Relaxed surfaces of CaLa2Ga6 (P6/mmm)

Miller indices refer to the conventional cell with roughly a = 7.5 Å, c = 4.5 Å. A slab's termination, or an adsorbate's site, needn't be the most stable one. Unless it was free, the lattice is the bulk crystal's, which may come from another functional.

A (11-21) slab with O added as an adsorbate (3 Ca, 18 Ga, 6 La and 1 O atoms), relaxed in r2SCAN with the first 15 atoms held:
28
Lattice="8.6537 0 0 -0.853 8.6116 0 0 0 22.2982" pbc="T T F"
Ga 4.674 1.979 6.718
Ga 1.509 4.846 6.718
Ga 7.06 7.794 6.771
La 7.794 2.311 7.032
La 1.531 7.983 7.032
Ca 4.665 5.15 7.171
Ga 2.393 2.641 7.372
Ga 7.931 5.587 7.487
Ga 4.778 8.443 7.487
Ga 1.299 1.434 9.304
Ga 6.819 4.339 9.392
Ga 3.645 7.213 9.392
La 4.623 1.937 9.899
La 1.472 4.791 9.899
Ca 6.948 7.67 9.899
Ga 7.937 2.395 10.419
Ga 4.73 5.221 10.407
Ga 1.601 8.133 10.418
Ga 6.76 1.225 12.293
Ga 3.609 3.984 12.292
Ga 0.553 6.848 12.294
Ca 1.455 1.607 12.66
La 6.843 4.593 12.873
La 3.899 7.263 12.872
Ga 7.111 7.85 13.083
Ga 4.528 1.847 13.15
Ga 1.392 4.687 13.151
O 5.894 6.507 13.702

A (11-21) slab with O added as an adsorbate (3 Ca, 18 Ga, 6 La and 1 O atoms), relaxed in r2SCAN with the first 15 atoms held:
28
Lattice="8.6537 0 0 -0.853 8.6116 0 0 0 22.2982" pbc="T T F"
Ga 4.674 1.979 6.718
Ga 1.509 4.846 6.718
Ga 7.06 7.794 6.771
La 7.794 2.311 7.032
La 1.531 7.983 7.032
Ca 4.665 5.15 7.171
Ga 2.393 2.641 7.372
Ga 7.931 5.587 7.487
Ga 4.778 8.443 7.487
Ga 1.299 1.434 9.304
Ga 6.819 4.339 9.392
Ga 3.645 7.213 9.392
La 4.623 1.937 9.899
La 1.472 4.791 9.899
Ca 6.948 7.67 9.899
Ga 1.54 8.076 10.344
Ga 7.954 2.412 10.441
Ga 4.794 5.292 10.486
Ga 0.373 6.821 12.204
Ga 6.856 1.089 12.264
Ga 3.619 4.171 12.369
Ca 1.549 1.491 12.766
La 6.945 4.436 12.769
La 3.582 7.524 12.872
Ga 1.36 4.713 13.141
Ga 6.79 7.51 13.078
Ga 4.79 2.153 13.22
O 3.514 0.824 13.591

A (11-21) slab (3 Ca, 18 Ga and 6 La atoms), relaxed in r2SCAN with the first 15 atoms held:
27
Lattice="8.6537 0 0 -0.853 8.6116 0 0 0 22.2982" pbc="T T F"
Ga 4.674 1.979 6.718
Ga 1.509 4.846 6.718
Ga 7.06 7.794 6.771
La 7.794 2.311 7.032
La 1.531 7.983 7.032
Ca 4.665 5.15 7.171
Ga 2.393 2.641 7.372
Ga 7.931 5.587 7.487
Ga 4.778 8.443 7.487
Ga 1.299 1.434 9.304
Ga 6.819 4.339 9.392
Ga 3.645 7.213 9.392
La 4.623 1.937 9.899
La 1.472 4.791 9.899
Ca 6.948 7.67 9.899
Ga 7.936 2.397 10.417
Ga 1.602 8.133 10.416
Ga 4.794 5.292 10.495
Ga 6.818 1.141 12.311
Ga 0.464 6.897 12.311
Ga 3.711 4.097 12.439
Ca 1.422 1.57 12.622
La 6.952 4.421 12.768
La 3.718 7.355 12.767
Ga 6.843 7.554 13.032
Ga 4.58 1.878 13.077
Ga 1.418 4.742 13.077
